Relaxed structures: amorphous SiO2/HfO2 with an oxide layer of 50% Ca and 50% Gd

Each slab has the added oxide between SiO2 below and HfO2 above. Learned potentials melted, quenched and relaxed it. DFT then relaxed only its middle, for up to 12 steps.

A slab (Ca4Gd4Hf24O106Si24), relaxed in r2SCAN:
162
Lattice="10.5 0 0 0 10.5 0 0 0 29" pbc="T T F"
O 1.223 1.496 5.385
O 0.797 4.043 5.378
O 8.543 4.627 5.354
O 10.306 6.548 5.376
O 5.775 4.204 5.615
O 3.434 2.932 5.669
O 0.224 9.252 5.714
Si 10.056 5 5.858
Si 1.808 2.898 5.994
Si 1.114 0.074 6.166
Si 7.151 4.893 6.178
O 6.842 6.506 6.21
O 2.092 7.518 6.206
O 2.669 10.062 6.22
Si 0.482 7.724 6.258
O 4.549 8.046 6.516
Si 4.738 3.371 6.572
Si 3.081 8.616 6.854
Si 5.918 7.465 7.147
O 5.706 2.26 7.342
O 0.391 0.531 7.534
O 10.038 4.964 7.489
O 1.788 3.089 7.631
O 7.397 4.171 7.625
O 6.677 8.809 7.629
O 8.363 1.619 7.719
O 4.088 4.281 7.768
O 0.072 7.45 7.833
Si 7.131 2.637 8.109
Si 9.507 0.617 8.342
O 5.611 6.534 8.439
O 2.691 8.867 8.419
O 8.942 9.605 8.447
Si 2.647 4.184 8.504
O 1.87 5.605 8.493
Si 0.286 5.98 8.514
Si 7.537 9.067 8.974
O 3.162 0.954 9.484
O 7.139 2.7 9.746
Si 2.937 9.834 9.741
O 9.874 1.004 9.841
O 7.477 7.673 9.836
Si 6.349 6.453 9.875
O 6.725 10.136 9.893
O 2.851 3.604 9.979
O 10.325 6.071 10.04
O 7.353 5.224 10.155
O 1.481 9.793 10.517
Si 2.801 2.096 10.601
O 4.263 9.382 10.604
Si 7.807 3.797 10.761
O 9.429 3.815 10.895
Si 0.409 0.473 10.954
O 1.311 1.804 11.205
O 5.358 6.418 11.158
Si 5.769 9.874 11.205
Si 10.214 5.197 11.422
O 3.614 2.172 11.941
O 1.143 4.909 12.106
O 10.048 0.056 12.23
O 5.735 0.635 12.181
Ca 3.186 6.012 12.225
O 6.473 8.808 12.219
O 7.232 3.681 12.282
O 9.178 5.858 12.502
Gd 7.027 6.757 12.77
Gd 5.409 2.631 13
Ca 1.835 2.926 13.382
O 3.939 4.303 13.469
O 10.169 2.336 13.599
Si 9.723 0.785 13.682
O 2.654 9.216 13.848
O 8.208 0.647 14.144
Gd 8.818 4.081 14.06
O 5.345 7.578 14.329
Gd 6.413 9.952 14.264
O 7.29 5.66 14.642
O 2.953 6.253 14.697
O 0.249 10.456 14.656
O 5.25 1.53 14.839
Si 1.771 10.059 14.923
Si 3.525 4.725 15.025
Hf 3.612 8.018 15.235
O 2.613 0.944 15.254
O 2.245 3.844 15.424
O 7.527 8.423 15.491
Si 4.147 1 15.9
O 4.858 4.597 15.941
O 4.636 9.901 15.971
O 8.983 3.653 16.08
Hf 6.458 6.858 16.062
O 1.831 8.982 16.174
O 4.607 7.482 16.894
O 4.132 1.94 17.222
Ca 8.556 9.475 17.393
Ca 1.337 3.824 17.531
O 0.018 0.225 17.716
O 6.718 5.372 17.65
O 10.2 5.465 17.718
O 6.565 0.055 17.797
Hf 5.113 3.803 17.928
Hf 8.566 4.196 17.859
O 6.96 7.898 18.023
O 3.363 4.761 18.077
Hf 5.147 9.142 18.145
O 7.002 2.877 18.237
Hf 1.318 9.248 18.186
O 3.279 10.011 18.186
O 10.049 8.261 18.648
O 1.927 7.411 18.747
O 9.695 2.978 18.867
O 1.748 2.225 19.066
Hf 10.482 6.471 19.345
Hf 3.35 1.182 19.37
Hf 6.702 1.244 19.378
Hf 10.412 1.272 19.405
Hf 3.318 6.188 19.421
Hf 6.639 6.501 19.423
O 4.903 2.439 19.529
O 4.876 7.627 19.525
O 8.532 0.341 19.808
O 5.206 5.095 19.817
O 8.516 5.58 19.77
O 1.486 10.33 19.942
O 5.152 10.382 19.903
O 1.54 5.239 19.966
O 3.311 1.144 21.523
O 6.816 1.144 21.523
O 10.305 1.147 21.528
O 3.321 6.399 21.529
O 6.815 6.397 21.532
O 10.314 6.4 21.537
O 3.315 3.871 21.714
O 6.814 3.869 21.723
O 10.312 3.873 21.726
O 3.311 9.119 21.722
O 6.814 9.116 21.724
O 10.31 9.119 21.729
Hf 1.565 4.989 22.013
Hf 5.065 4.988 22.011
Hf 8.562 4.989 22.019
Hf 1.561 10.236 22.012
Hf 5.063 10.233 22.006
Hf 8.561 10.236 22.012
Hf 3.313 2.401 23.105
Hf 6.812 2.397 23.109
Hf 10.311 2.401 23.113
Hf 3.314 7.65 23.116
Hf 6.812 7.649 23.119
Hf 10.312 7.652 23.122
O 1.561 1.109 23.48
O 5.064 1.105 23.475
O 8.559 1.106 23.486
O 1.566 3.549 23.535
O 5.06 3.547 23.535
O 8.56 3.548 23.543
O 1.571 6.358 23.487
O 5.064 6.355 23.488
O 8.562 6.357 23.494
O 1.562 8.801 23.543
O 5.062 8.799 23.539
O 8.56 8.8 23.547

A slab (Ca4Gd4Hf24O106Si24), relaxed in r2SCAN:
162
Lattice="10.5 0 0 0 10.5 0 0 0 29" pbc="T T F"
O 4.267 8.167 5.325
O 5.078 5.465 5.379
O 4.216 2.88 5.453
O 3.462 0.288 5.568
O 1.594 2.156 5.847
O 9.48 2.924 5.765
O 6.843 3.628 5.817
Si 5.203 6.975 6.004
O 1.657 8.867 5.964
Si 3.172 1.799 6.124
Si 5.261 3.991 6.078
O 6.788 7.422 6.107
Si 3.259 9.254 6.075
O 10.28 0.239 6.2
O 8.656 5.58 6.288
O 9.494 8.159 6.336
Si 0.085 1.847 6.396
Si 8.335 3.964 6.392
Si 0.212 9.227 6.688
Si 8.275 7.118 6.768
O 4.516 6.729 7.444
O 3.715 9.208 7.646
O 3.427 1.845 7.735
O 4.916 3.97 7.691
O 0.013 2.103 7.998
O 8.313 3.641 7.973
O 0.502 9.185 8.306
O 8.092 7.309 8.389
Si 3.869 7.798 8.444
Si 4.4 2.756 8.664
Si 9.313 2.744 8.866
O 2.362 7.375 8.871
O 5.733 1.923 9.059
Si 1.032 8.133 9.467
O 10.36 6.965 9.662
O 8.325 1.849 9.761
Si 8.758 7.141 9.831
O 4.733 7.87 9.817
O 3.521 3.193 9.902
O 10.236 3.581 9.923
Si 6.802 1.486 10.163
O 6.884 10.375 10.169
O 8.027 5.942 10.604
O 8.61 8.479 10.807
O 1.239 8.729 10.924
Si 5.17 7.576 11.331
Si 7.457 9.494 11.377
Si 3.175 3.03 11.463
Si 0.172 3.865 11.453
O 6.274 2.041 11.58
O 1.869 4.051 11.64
O 5.771 6.12 11.636
O 6.201 8.655 11.878
O 9.944 5.082 12.084
Si 7.339 5.712 12.083
O 3.029 1.645 12.183
O 4.417 3.832 12.22
O 10.419 2.451 12.282
Ca 10.309 7.22 12.478
O 3.992 7.717 12.452
Ca 1.857 10.247 12.483
O 7.075 4.212 12.632
O 7.902 10.417 12.613
Si 5.865 3.129 12.727
Gd 3.057 5.594 13.2
O 7.959 6.653 13.227
Si 10.442 2.206 13.865
O 1.101 5.963 13.899
O 0.679 8.91 13.897
O 3.525 9.804 13.926
Si 4.32 8.428 13.993
Si 8.005 0.137 14.232
O 5.621 2.53 14.181
O 1.251 1.342 14.344
O 9.121 1.337 14.332
O 8.646 9.206 14.698
O 3.491 7.224 14.787
O 5.755 8.481 14.751
Gd 3.535 1.861 14.908
O 10.454 3.442 14.921
O 3.628 4.453 14.885
Si 10.174 8.812 15.114
O 6.802 0.395 15.254
Gd 7.557 7.019 15.429
Hf 0.299 5.382 15.574
O 9.937 7.268 15.556
O 6.038 5.61 15.902
Ca 2.438 8.937 16.143
O 3.937 0.138 16.321
Hf 4.177 5.826 16.251
Ca 7.067 2.555 16.439
O 0.132 9.725 16.379
Gd 0.427 1.605 16.577
O 9.063 5.137 16.706
O 1.896 5.586 16.702
Hf 5.668 9.804 16.701
O 2.414 2.686 16.785
O 8.783 1.208 17.116
O 4.407 7.919 17.114
O 7.529 8.634 17.252
O 5.946 1.051 17.805
O 4.128 4.746 18.022
Hf 9.148 10.007 18.035
O 0.199 3.222 18.108
Hf 2.147 4.11 18.172
O 7.104 4.089 18.309
O 2.059 8.385 18.286
Hf 9.089 4.646 18.645
O 0.297 0.494 18.736
O 9.695 8.162 18.736
O 5.687 9.305 18.879
O 0.449 5.542 18.963
Hf 3.969 8.111 19.083
Hf 7.285 7.975 19.231
Hf 5.648 4.617 19.423
O 5.613 6.731 19.351
Hf 0.872 7.404 19.427
Hf 5.29 0.827 19.645
Hf 0.328 2.05 19.839
O 5.045 2.768 19.844
O 2.213 2.879 19.777
O 8.222 6.218 19.758
O 8.076 9.877 19.776
O 8.993 2.933 19.898
O 2.854 6.541 19.853
O 3.592 10.046 19.865
O 1.538 1.14 21.402
O 6.788 1.137 21.403
O 1.538 4.638 21.404
O 6.786 4.64 21.404
O 1.538 8.139 21.401
O 6.789 8.135 21.401
O 4.066 1.14 21.603
O 9.318 1.136 21.602
O 4.066 4.642 21.602
O 9.316 4.634 21.603
O 4.067 8.14 21.6
O 9.317 8.137 21.6
Hf 2.956 2.89 21.887
Hf 8.205 2.885 21.888
Hf 2.955 6.391 21.887
Hf 8.206 6.386 21.887
Hf 2.956 9.889 21.887
Hf 8.207 9.888 21.887
Hf 0.294 1.135 22.99
Hf 5.541 1.138 22.989
Hf 0.292 4.634 22.989
Hf 5.541 4.639 22.99
Hf 0.291 8.135 22.988
Hf 5.543 8.138 22.988
O 1.589 2.887 23.36
O 4.396 2.892 23.415
O 6.836 2.887 23.359
O 9.648 2.885 23.415
O 1.59 6.389 23.361
O 4.399 6.392 23.414
O 6.84 6.391 23.361
O 9.649 6.386 23.412
O 1.589 9.887 23.36
O 4.398 9.888 23.414
O 6.838 9.89 23.358
O 9.648 9.886 23.414

A slab (Ca4Gd4Hf24O106Si24), relaxed in r2SCAN:
162
Lattice="10.5 0 0 0 10.5 0 0 0 29" pbc="T T F"
O 6.141 0.869 5.299
O 4.824 8.987 5.42
O 6.362 3.542 5.525
O 5.346 5.989 5.477
O 8.602 1.873 5.586
O 3.577 0.885 5.919
Si 7.016 2.098 5.926
Si 4.957 0.007 6.027
O 10.083 3.88 6.048
O 0.947 1.643 6.06
O 9.335 6.486 6.11
Si 5.143 7.518 6.087
O 1.465 5.712 6.153
Si 9.977 2.309 6.394
Si 5.979 4.816 6.455
Si 10.425 5.354 6.605
O 6.708 7.78 6.567
Si 2.174 0.802 6.74
O 1.809 9.721 6.711
O 3.753 7.246 6.95
Si 7.979 6.825 6.985
O 7.331 5.355 7.174
Si 2.366 6.455 7.304
O 6.782 2.084 7.538
O 5.356 10.391 7.624
O 5.014 4.557 7.736
O 1.222 7.476 7.849
O 9.706 1.882 7.941
Si 1.21 9.049 8.059
O 10.347 5.186 8.22
O 2.41 1.189 8.336
O 8.545 7.534 8.305
O 10.334 9.829 8.334
Si 6.513 0.741 8.395
O 2.702 5.34 8.431
O 7.905 10.429 8.414
Si 9.359 0.531 8.775
Si 4.13 4.897 9.052
O 1.882 9.216 9.629
Ca 1.272 2.509 9.692
Si 9.925 5.08 9.815
O 6.109 0.953 9.92
O 5.072 5.835 9.929
Si 8.261 7.481 9.874
O 3.814 3.663 10.055
O 8.558 5.914 10.184
O 9.718 0.971 10.256
O 6.697 7.813 10.281
O 9.917 3.611 10.353
O 4.015 7.941 10.709
O 0.582 5.874 10.765
O 9.066 8.519 10.803
Si 3.031 9.185 10.782
O 3.85 0.039 10.873
Si 5.366 7.081 10.876
Si 5.351 0.586 11.304
Gd 0.039 10.034 11.515
Si 3.869 3.108 11.6
O 2.438 2.368 11.714
O 5.079 2.081 11.917
O 2.087 9.042 12.164
O 6.028 10.054 12.303
Si 0.426 5.662 12.361
O 5.73 6.74 12.406
Ca 7.532 8.447 12.588
O 3.967 4.171 12.851
O 9.48 6.236 12.881
O 0.254 1.297 13.036
O 7.795 1.463 13.008
O 0.425 4.163 12.963
O 1.524 6.638 13.114
Si 1.32 8.226 13.419
O 10.29 8.789 13.385
Hf 9.4 2.612 13.489
Gd 1.966 2.68 13.813
O 7.965 4.349 13.948
Gd 5.698 5.138 13.919
Si 8.767 5.747 14.244
Si 7.402 0.765 14.413
O 7.702 6.957 14.485
O 7.579 9.64 14.682
O 1.831 8.675 14.86
O 6.12 1.359 15.239
O 8.732 1.39 15.196
O 3.495 1.961 15.172
O 0.093 2.977 15.198
O 9.653 5.645 15.589
O 5.397 6.728 15.583
Ca 10.207 9.35 15.666
Ca 3.696 8.258 15.81
Si 4.882 2.268 15.852
O 5.266 3.859 15.928
Hf 6.889 8.111 15.959
O 5.457 9.449 16.446
Hf 9.734 2.252 16.781
O 0.157 0.497 17.117
O 0.021 7.667 17.298
O 4.836 1.669 17.441
Hf 9.529 5.897 17.524
O 7.537 6.696 17.496
O 7.798 9.209 17.527
Gd 5.335 5.522 17.646
O 7.844 1.54 17.682
Hf 6.343 0.172 17.792
O 4.042 7.288 17.762
O 8.903 3.922 17.934
O 0.846 2.665 18.083
O 0.687 5.448 18.602
O 3.383 4.204 18.732
O 2.284 9.451 18.886
Hf 0.783 0.575 18.987
O 6.103 3.877 18.985
Hf 0.761 7.886 19.146
Hf 4.484 2.629 19.234
Hf 7.82 2.78 19.23
Hf 7.591 8.012 19.218
O 5.844 9.377 19.235
Hf 3.986 8.372 19.321
Hf 1.518 3.882 19.359
O 10.166 9.514 19.401
O 9.342 6.916 19.63
O 6.164 1.458 19.724
O 2.602 1.726 19.75
O 6.047 6.854 19.72
O 9.601 1.683 19.779
O 2.546 7.002 19.852
O 0.837 2.866 21.369
O 4.33 2.869 21.367
O 7.838 2.866 21.366
O 0.835 8.116 21.364
O 4.33 8.118 21.363
O 7.838 8.116 21.361
O 0.839 0.339 21.558
O 4.338 0.343 21.558
O 7.839 0.341 21.559
O 0.841 5.588 21.559
O 4.338 5.592 21.558
O 7.84 5.59 21.553
Hf 6.089 1.458 21.85
Hf 2.588 6.709 21.85
Hf 6.09 6.708 21.845
Hf 9.591 6.707 21.846
Hf 2.588 1.46 21.851
Hf 9.59 1.457 21.851
Hf 4.338 4.125 22.95
Hf 7.84 4.124 22.946
Hf 0.838 9.371 22.948
Hf 4.338 9.374 22.948
Hf 7.839 9.37 22.946
Hf 0.839 4.122 22.953
O 2.587 2.833 23.323
O 6.088 2.833 23.318
O 9.589 2.83 23.321
O 2.586 8.082 23.319
O 6.089 8.082 23.313
O 9.588 8.079 23.316
O 2.59 0.024 23.377
O 6.088 0.022 23.376
O 9.589 0.021 23.378
O 2.591 5.275 23.38
O 6.092 5.274 23.373
O 9.588 5.273 23.375

A slab (Ca4Gd4Hf24O106Si24), relaxed in r2SCAN:
162
Lattice="10.5 0 0 0 10.5 0 0 0 29" pbc="T T F"
O 1.266 4.502 5.242
O 9.204 5.132 5.419
O 0.423 7.21 5.351
O 2.024 1.841 5.568
O 6.231 4.824 5.607
O 1.295 9.807 5.635
O 7.524 7.031 5.676
Si 0.225 5.643 5.807
O 9.134 9.117 5.79
O 6.347 9.361 5.757
O 3.734 3.728 5.951
Si 7.704 5.474 6.014
Si 2.143 3.384 6.071
Si 0.193 8.676 6.075
Si 7.675 8.526 6.237
O 3.873 10.435 6.159
Si 2.305 0.413 6.301
Si 4.957 4.532 6.636
Si 5.14 9.681 6.832
O 4.251 5.845 7.274
O 0.579 5.734 7.4
O 1.551 3.405 7.613
O 7.866 5.01 7.562
O 4.654 8.32 7.571
O 0.396 8.59 7.667
O 2.048 0.667 7.885
O 5.615 3.677 7.852
O 7.579 8.41 7.863
O 5.914 10.472 8.034
O 7.849 2.363 8.302
Si 7.139 3.821 8.382
Si 4.088 7.032 8.361
Si 1.022 4.642 8.525
O 2.556 7.418 8.712
Si 7.001 9.549 8.857
Si 1.189 8.236 9.015
O 10.417 1.417 9.127
O 8.3 10.476 9.137
Si 1.348 0.667 9.317
Si 8.794 1.49 9.287
O 10.273 4.683 9.618
O 2.227 4.809 9.635
O 4.825 6.633 9.709
O 1.303 9.619 9.836
O 7.119 4.288 9.881
O 0.262 7.275 9.94
O 2.335 1.377 10.349
O 6.515 9.073 10.35
Si 10.243 5.948 10.653
O 8.569 2.057 10.799
Si 2.255 4.677 11.255
Si 4.619 6.513 11.306
O 8.859 6.205 11.38
Ca 6.303 3.514 11.629
Si 3.011 1.895 11.716
O 4.554 2.231 11.656
O 3.688 5.21 11.719
O 6.087 5.961 11.79
O 0.959 5.628 11.852
O 2.07 3.259 11.983
O 3.958 7.732 12.015
Si 6.852 9.372 11.955
O 8.228 10.25 12.022
Si 8.595 1.32 12.23
Si 7.54 6.454 12.286
O 7.393 7.987 12.657
O 5.652 9.956 12.833
O 2.808 0.954 13.024
O 7.388 1.925 13.132
O 9.882 1.521 13.169
Ca 3.419 9.281 13.353
O 7.808 5.45 13.526
Ca 5.282 1.423 13.828
O 5.677 3.795 14.068
Hf 1.121 6.235 14.1
O 1.134 8.241 14.17
Ca 1.337 1.839 14.492
O 0.757 4.274 14.505
Si 6.977 4.596 14.63
O 2.829 6.138 15.043
Gd 8.64 1.242 15.06
O 8.187 3.67 15.225
O 0.023 10.432 15.349
O 10.201 6.404 15.52
Si 1.125 9.281 15.473
Gd 4.157 4.428 15.608
O 2.685 9.722 15.583
O 6.57 1.265 15.821
O 6.305 5.533 15.751
Hf 9.889 4.422 15.919
O 3.145 2.479 16.008
O 10.216 2.469 16.352
O 0.926 8.414 16.918
Gd 3.043 7.366 17.056
O 8.774 5.347 17.506
O 1.155 5.594 17.547
O 4.968 8.218 17.453
O 8.413 0.272 17.628
O 4.379 5.508 17.551
Gd 6.544 6.763 17.619
O 8.361 8.032 17.57
O 4.749 0.297 17.726
Hf 10.082 7.056 17.72
Hf 6.52 1.369 17.754
Hf 3.222 1.6 17.783
O 1.317 0.764 17.907
Hf 9.906 1.591 18.142
O 5.138 2.834 18.081
O 7.997 2.695 18.354
O 2.79 3.243 18.901
O 2.907 8.464 19.031
O 10.316 3.257 19.175
Hf 4.586 4.414 19.182
Hf 8.493 4.375 19.241
Hf 4.828 9.367 19.16
Hf 8.277 9.367 19.186
Hf 1.355 4.61 19.255
O 10.223 8.423 19.253
Hf 1.366 9.695 19.253
O 6.565 5.235 19.463
O 6.582 8.287 19.466
O 6.602 0.325 19.613
O 3.106 0.414 19.733
O 10.055 5.764 19.687
O 10.007 0.378 19.762
O 3.04 5.654 19.776
O 1.321 4.461 21.337
O 4.825 4.452 21.34
O 8.321 4.456 21.337
O 1.316 9.707 21.337
O 4.822 9.703 21.342
O 8.313 9.706 21.34
O 1.321 1.731 21.538
O 4.822 1.728 21.545
O 8.319 1.731 21.541
O 1.319 6.983 21.523
O 4.818 6.977 21.53
O 8.316 6.98 21.527
Hf 3.069 0.617 21.833
Hf 6.57 0.614 21.834
Hf 10.068 0.617 21.826
Hf 3.067 5.864 21.82
Hf 6.568 5.861 21.82
Hf 10.068 5.866 21.815
Hf 1.321 3.203 22.923
Hf 4.823 3.199 22.927
Hf 8.323 3.202 22.925
Hf 1.317 8.447 22.916
Hf 4.819 8.444 22.921
Hf 8.317 8.445 22.919
O 3.068 4.49 23.292
O 6.573 4.489 23.295
O 10.07 4.491 23.288
O 3.066 7.295 23.346
O 6.568 7.293 23.347
O 10.069 7.295 23.343
O 3.064 9.735 23.295
O 6.567 9.733 23.3
O 10.064 9.736 23.291
O 6.573 2.049 23.361
O 3.071 2.05 23.359
O 10.072 2.051 23.354

A slab (Ca4Gd4Hf24O106Si24), relaxed in r2SCAN:
162
Lattice="10.5 0 0 0 10.5 0 0 0 29" pbc="T T F"
O 4.432 2.27 5.252
O 1.666 3.479 5.369
O 6.175 0.134 5.537
O 9.395 3.806 5.596
O 7.003 2.709 5.67
O 8.606 9.774 5.921
Si 5.783 1.675 5.979
Si 3.135 2.977 5.985
O 7.207 5.324 6.212
O 6.801 7.912 6.194
O 0.163 8.031 6.244
Si 0.353 3.848 6.32
Si 7.929 3.869 6.322
Si 7.053 9.508 6.363
O 0.58 0.2 6.477
O 3.737 4.37 6.55
O 2.503 6.864 6.697
Si 10.016 9.482 6.66
O 0.433 5.36 6.937
O 2.725 1.775 6.99
Si 6.63 6.561 7.099
Si 0.928 6.899 7.15
Si 3.577 5.791 7.296
O 5.041 6.431 7.387
Si 1.262 1.297 7.48
O 0.365 2.667 7.467
O 5.627 1.62 7.613
O 8.175 3.65 7.909
O 6.676 9.743 7.936
O 9.646 9.429 8.228
O 7.392 6.573 8.543
Si 6.426 0.661 8.671
O 2.892 5.455 8.727
O 0.65 7.372 8.705
O 1.536 0.612 8.909
O 7.923 1.244 8.934
Si 8.579 2.693 9.202
Si 10.205 8.471 9.435
O 2.009 3.132 9.742
O 10.031 2.282 9.828
O 5.513 0.55 9.974
Si 2.831 4.503 10.023
Si 1.115 1.811 10.059
Si 7.551 7.067 10.091
O 9.046 7.595 10.12
O 7.839 3.34 10.492
O 4.316 4.012 10.528
O 0.409 9.244 10.638
O 6.593 8.17 10.822
O 2.162 5.45 11.122
O 7.484 5.842 11.17
Si 4.937 0.319 11.471
O 1.222 1.299 11.55
O 3.684 9.857 11.612
Si 7.518 4.324 11.706
Si 4.626 3.423 12.018
Gd 1.974 8.612 12.024
O 4.516 1.787 12.087
Ca 9.758 0.322 12.215
Si 6.948 8.835 12.323
O 6.139 3.876 12.408
O 6.213 10.289 12.35
O 8.557 8.951 12.467
O 8.673 4.403 12.864
O 0.529 6.739 12.948
O 3.501 3.892 13.066
Hf 1.937 5.37 13.065
O 3.278 7.126 13.23
O 0.726 3.776 13.294
Ca 2.205 1.895 13.477
Gd 8.869 6.932 13.621
O 6.617 7.935 13.626
O 0.974 9.932 13.617
O 9.405 1.982 13.939
Si 9.726 3.558 13.86
Si 3.252 7.15 14.853
O 10.009 8.106 15.039
Si 0.743 9.152 15.018
O 2.458 5.713 15.156
O 9.598 4.343 15.275
O 2.14 8.307 15.305
O 1.466 1.935 15.643
O 7.768 6.407 15.739
O 7.516 0.267 15.828
O 4.562 7.165 15.752
Gd 6.512 8.459 15.874
O 4.105 2.283 15.97
Gd 9.471 1.367 16.217
O 0.447 10.061 16.335
Hf 5.992 1.414 16.41
Ca 0.696 6.628 16.413
O 7.187 3.172 16.481
O 5.03 10.085 16.538
Si 2.675 1.855 16.68
Ca 4.037 4.862 16.834
Hf 8.251 4.857 16.802
O 2.755 0.514 17.633
O 10.016 5.332 17.731
O 9.927 2.779 17.948
O 2.476 2.933 17.94
O 9.855 7.89 17.977
O 5.824 8.057 18.039
O 2.311 5.633 18.073
O 2.299 8.399 18.135
Hf 4.129 9.309 18.198
O 9.262 0.216 18.334
O 5.836 1.651 18.31
Hf 0.446 9.491 18.356
Hf 0.897 4.164 18.595
O 7.779 5.706 18.707
O 5.378 4.911 18.81
Hf 5.952 3.117 19.533
Hf 9.424 6.705 19.499
Hf 6.134 6.784 19.502
Hf 9.613 1.664 19.613
Hf 2.255 6.938 19.631
O 0.884 0.425 19.704
Hf 2.702 1.382 19.65
O 3.984 10.415 19.78
O 0.65 5.587 19.995
O 4.176 7.628 19.951
O 7.869 2.79 20.094
O 0.796 2.862 20.134
O 7.776 7.8 20.149
O 0.665 8.152 20.105
O 4.106 2.81 20.176
O 9.489 1.55 21.748
O 2.481 1.55 21.747
O 5.983 1.554 21.747
O 2.48 6.8 21.748
O 5.979 6.803 21.746
O 9.489 6.801 21.748
O 2.481 4.078 21.944
O 5.978 4.081 21.94
O 9.479 4.079 21.945
O 2.478 9.328 21.947
O 5.977 9.33 21.944
O 9.475 9.327 21.946
Hf 0.73 2.965 22.231
Hf 4.229 2.967 22.231
Hf 7.727 2.968 22.232
Hf 0.727 8.215 22.234
Hf 4.227 8.218 22.233
Hf 7.726 8.217 22.234
Hf 2.478 0.303 23.333
Hf 5.978 0.303 23.332
Hf 9.479 0.301 23.333
Hf 2.481 5.552 23.332
Hf 5.978 5.553 23.331
Hf 9.482 5.552 23.332
O 0.73 1.595 23.705
O 4.228 1.597 23.704
O 7.73 1.597 23.702
O 0.731 6.846 23.707
O 4.228 6.848 23.705
O 7.729 6.846 23.703
O 0.73 4.406 23.755
O 4.23 4.406 23.757
O 7.726 4.407 23.757
O 0.726 9.655 23.758
O 4.229 9.657 23.758
O 7.724 9.656 23.76

A slab (Ca4Gd4Hf24O106Si24), relaxed in r2SCAN:
162
Lattice="10.5 0 0 0 10.5 0 0 0 29" pbc="T T F"
O 7.487 4.775 5.271
O 4.785 4.361 5.381
O 6.222 2.207 5.543
O 2.153 3.563 5.74
O 9.976 4.324 5.705
O 9.567 6.902 5.737
Si 6.265 3.812 5.83
O 0.274 1.742 6.03
Si 8.825 5.439 6.034
O 1.538 8.068 5.957
O 9.984 9.557 6.125
O 6.051 10.086 6.104
O 8.296 1.01 6.197
Si 0.625 3.317 6.275
Si 3.409 4.463 6.263
O 2.889 5.972 6.285
O 4.306 8.141 6.361
Si 6.728 1.001 6.527
Si 10.488 8.053 6.474
Si 9.77 0.587 6.618
Si 2.859 7.511 6.725
Si 5.507 8.925 7.107
O 6.395 3.799 7.45
O 8.242 5.737 7.521
O 6.797 7.999 7.545
O 0.604 3.731 7.829
O 3.838 4.085 7.798
O 0.049 7.833 8.126
O 9.853 0.628 8.225
O 6.477 1.127 8.155
Si 7.15 6.618 8.338
O 2.609 7.785 8.309
O 4.895 9.647 8.425
Si 5.287 4.387 8.46
O 5.663 5.964 8.526
Si 1.287 8.249 9.096
Si 5.786 0.183 9.311
O 1.362 9.838 9.329
Si 0.63 3.427 9.421
Si 0.195 0.46 9.598
O 0.971 1.894 9.744
O 7.851 7.021 9.717
O 5.258 3.828 9.964
O 9.675 3.897 10.016
O 5.106 1.256 10.344
O 1.759 4.244 10.289
O 6.601 9.731 10.369
O 7.447 2.541 10.542
O 1.178 7.445 10.485
O 9.797 0.11 10.827
Si 5.856 2.613 10.829
Si 8.491 3.653 11.075
Si 7.89 6.628 11.257
O 7.599 5.013 11.363
Si 2.041 4.278 11.876
Si 6.531 9.289 11.926
Si 1.694 7.298 11.994
O 6.742 7.618 11.995
O 9.217 6.889 12.055
O 3.249 7.788 12.087
O 3.58 4.122 12.278
O 5.751 2.817 12.464
O 9.087 3.148 12.485
O 1.506 5.709 12.452
O 1.27 3.14 12.748
O 5.079 9.525 12.686
Ca 9.866 9.798 12.772
O 7.454 10.125 12.938
O 0.892 8.031 13.144
Si 3.612 8.941 13.187
Si 4.632 3.63 13.415
O 2.658 10.195 13.362
Si 10.321 2.839 13.489
O 10.482 1.327 13.979
Gd 9.958 6.364 13.96
Ca 6.157 6.872 14.244
O 5.124 4.868 14.32
O 4.154 2.407 14.354
Gd 6.041 0.76 14.463
O 3.945 8.191 14.604
O 9.358 8.344 14.588
O 10.118 3.943 14.675
Gd 2.294 1.206 14.785
O 8.015 5.88 15.096
O 4.263 0.157 15.837
O 7.096 2.02 15.836
Gd 8.242 3.868 15.991
O 7.855 10.124 16.045
Hf 9.691 9.44 16.077
O 0.85 0.119 16.165
O 5.574 7.377 16.451
Ca 4.327 5.403 16.565
Hf 4.12 8.708 16.572
Ca 7.641 6.61 17.285
O 2.416 7.608 17.295
O 2.613 2.064 17.395
O 6.281 4.662 17.448
O 9.873 7.918 17.408
Hf 7.638 0.908 17.601
O 2.274 4.913 17.569
O 9.68 5.175 17.606
O 5.791 10.01 17.683
O 8.788 2.583 17.896
O 2.773 10.076 17.909
O 9.571 0.008 17.99
Hf 1.063 0.848 18.038
Hf 0.872 6.358 17.986
Hf 4.326 1.033 18.108
O 6.141 2 18.374
O 4.393 7.917 18.904
O 0.724 2.557 19.136
Hf 2.482 3.708 19.146
O 7.761 7.862 19.141
Hf 5.88 3.851 19.22
Hf 9.574 3.888 19.184
Hf 2.601 8.702 19.34
Hf 6.067 8.935 19.344
Hf 9.486 8.925 19.279
O 4.087 2.555 19.404
O 0.81 7.694 19.497
O 7.767 4.692 19.741
O 4.253 4.998 19.673
O 0.801 5.079 19.692
O 0.907 10.213 19.723
O 7.728 10.348 19.679
O 4.34 10.331 19.812
O 2.539 3.834 21.366
O 6.041 3.831 21.364
O 9.536 3.833 21.363
O 2.543 9.084 21.37
O 6.037 9.082 21.363
O 9.538 9.082 21.366
O 2.539 1.112 21.562
O 6.037 1.11 21.562
O 9.538 1.109 21.56
O 2.539 6.362 21.56
O 6.039 6.359 21.558
O 9.539 6.361 21.56
Hf 0.788 5.249 21.848
Hf 4.289 5.247 21.846
Hf 7.788 5.247 21.847
Hf 7.786 10.498 21.848
Hf 0.788 10.499 21.851
Hf 4.287 10.497 21.852
Hf 9.537 2.585 22.948
Hf 6.039 7.834 22.948
Hf 2.538 2.585 22.95
Hf 6.038 2.585 22.951
Hf 2.54 7.833 22.952
Hf 9.539 7.834 22.951
O 0.785 3.881 23.321
O 4.29 3.88 23.322
O 7.788 3.882 23.324
O 0.787 9.13 23.326
O 4.292 9.129 23.328
O 7.786 9.131 23.323
O 0.788 1.44 23.375
O 4.286 1.438 23.377
O 7.788 1.439 23.373
O 0.79 6.688 23.375
O 4.29 6.686 23.373
O 7.789 6.689 23.372
